Relaxed surfaces of TiNb4C4 (C2/m)

Miller indices refer to the conventional cell with roughly a = 10.4 Å, b = 3.1 Å, c = 7.7 Å, beta = 119.5°. A slab's termination, or an adsorbate's site, needn't be the most stable one. Unless it was free, the lattice is the bulk crystal's, which may come from another functional.

A (31-2) slab (16 C, 16 Nb and 4 Ti atoms), relaxed in r2SCAN:
36
Lattice="6.9739 0 0 -0.0353 7.0162 0 0 0 21.5674" pbc="T T F"
C 2.09 0.716 7.379
C 6.259 2.118 7.399
C 0.68 4.904 7.379
C 4.84 6.289 7.371
Nb 4.26 1.274 7.557
Nb 1.287 2.753 7.583
Nb 5.64 4.275 7.577
Nb 2.684 5.708 7.579
Ti -0.027 6.994 7.566
Nb 2.07 0.69 9.621
C 4.202 1.416 9.643
C 6.961 0.001 9.66
Ti 6.277 2.085 9.725
C 1.365 2.763 9.67
Nb 3.503 3.452 9.75
C 5.578 4.186 9.678
Nb 0.649 4.887 9.722
Nb 4.895 6.346 9.698
Nb 4.213 1.4 11.845
Nb 1.359 2.835 11.818
Ti 5.559 4.203 11.843
C 6.257 2.102 11.889
C 3.497 3.525 11.897
C 0.66 4.871 11.925
Nb 2.792 5.598 11.947
C 4.875 6.287 11.907
Nb 6.905 6.958 11.869
Nb 2.178 0.579 13.989
Nb 6.195 2.013 13.991
Nb 3.575 3.535 13.984
Nb 0.602 5.014 14.011
Ti 4.853 6.31 14.001
C 4.182 1.383 14.189
C 5.576 4.17 14.168
C 2.772 5.572 14.188
C -0.013 7.015 14.196

A (31-2) slab with H added as an adsorbate (16 C, 1 H, 16 Nb and 4 Ti atoms), relaxed in r2SCAN with the first 18 atoms held:
37
Lattice="6.9739 0 0 -0.0353 7.0162 0 0 0 21.5674" pbc="T T F"
C 2.09 0.716 6.129
C 6.259 2.118 6.149
C 0.68 4.904 6.129
C 4.84 6.289 6.121
Nb 4.26 1.274 6.307
Nb 1.287 2.753 6.333
Nb 5.64 4.275 6.327
Nb 2.684 5.708 6.329
Ti -0.027 6.994 6.316
C 6.961 0.001 8.41
Nb 2.07 0.69 8.371
C 4.202 1.416 8.393
C 1.365 2.763 8.42
C 5.578 4.186 8.428
Nb 4.895 6.346 8.448
Ti 6.277 2.085 8.475
Nb 3.503 3.452 8.5
Nb 0.649 4.887 8.472
Nb 4.209 1.399 10.588
C 6.25 2.107 10.639
Nb 1.362 2.83 10.568
C 3.495 3.533 10.647
Ti 5.556 4.208 10.587
Nb 6.905 6.965 10.62
C 0.657 4.874 10.674
Nb 2.787 5.604 10.69
C 4.871 6.294 10.663
Nb 2.161 0.594 12.729
Nb 6.18 2.027 12.737
Nb 3.574 3.544 12.731
H 1.372 2.79 12.797
Nb 0.597 5.025 12.752
Ti 4.847 6.32 12.75
C 4.171 1.388 12.936
C 5.573 4.184 12.917
C 2.772 5.578 12.93
C 0.006 0.01 12.954

A (31-2) slab (16 C, 16 Nb and 4 Ti atoms), relaxed in HSE06+D4 with the first 18 atoms held:
36
Lattice="6.9739 0 0 -0.0353 7.0162 0 0 0 21.5674" pbc="T T F"
C 2.09 0.716 6.129
C 6.259 2.118 6.149
C 0.68 4.904 6.129
C 4.84 6.289 6.121
Nb 4.26 1.274 6.307
Nb 1.287 2.753 6.333
Nb 5.64 4.275 6.327
Nb 2.684 5.708 6.329
Ti -0.027 6.994 6.316
C 6.961 0.001 8.41
Nb 2.07 0.69 8.371
C 4.202 1.416 8.393
C 1.365 2.763 8.42
C 5.578 4.186 8.428
Nb 4.895 6.346 8.448
Ti 6.277 2.085 8.475
Nb 3.503 3.452 8.5
Nb 0.649 4.887 8.472
Nb 1.354 2.847 10.541
Nb 4.223 1.404 10.556
C 6.263 2.1 10.598
C 3.503 3.518 10.614
Ti 5.561 4.2 10.559
C 0.656 4.872 10.637
C 4.872 6.278 10.622
Nb 6.891 6.943 10.586
Nb 2.795 5.592 10.655
Nb 2.193 0.55 12.66
Nb 6.188 1.994 12.682
Nb 3.587 3.533 12.675
Nb 0.602 5.016 12.702
Ti 4.852 6.3 12.698
C 4.182 1.37 12.872
C 5.588 4.158 12.85
C 2.782 5.554 12.883
C -0.008 7.011 12.879

A (31-2) slab with H added as an adsorbate (16 C, 1 H, 16 Nb and 4 Ti atoms), relaxed in HSE06+D4 with the first 18 atoms held:
37
Lattice="6.9739 0 0 -0.0353 7.0162 0 0 0 21.5674" pbc="T T F"
C 2.09 0.716 6.129
C 6.259 2.118 6.149
C 0.68 4.904 6.129
C 4.84 6.289 6.121
Nb 4.26 1.274 6.307
Nb 1.287 2.753 6.333
Nb 5.64 4.275 6.327
Nb 2.684 5.708 6.329
Ti -0.027 6.994 6.316
C 6.961 0.001 8.41
Nb 2.07 0.69 8.371
C 4.202 1.416 8.393
C 1.365 2.763 8.42
C 5.578 4.186 8.428
Nb 4.895 6.346 8.448
Ti 6.277 2.085 8.475
Nb 3.503 3.452 8.5
Nb 0.649 4.887 8.472
Nb 1.356 2.841 10.54
Nb 4.216 1.402 10.553
C 6.253 2.105 10.598
C 3.5 3.523 10.613
Ti 5.558 4.206 10.554
C 0.654 4.875 10.636
C 4.869 6.285 10.627
Nb 6.895 6.953 10.585
Nb 2.792 5.592 10.65
Nb 2.171 0.572 12.634
Nb 6.174 2.011 12.676
H 1.371 2.776 12.725
Nb 3.579 3.54 12.672
Nb 0.598 5.021 12.693
Ti 4.846 6.311 12.691
C 5.578 4.175 12.844
C 0.009 0 12.88
C 4.173 1.374 12.867
C 2.78 5.565 12.867
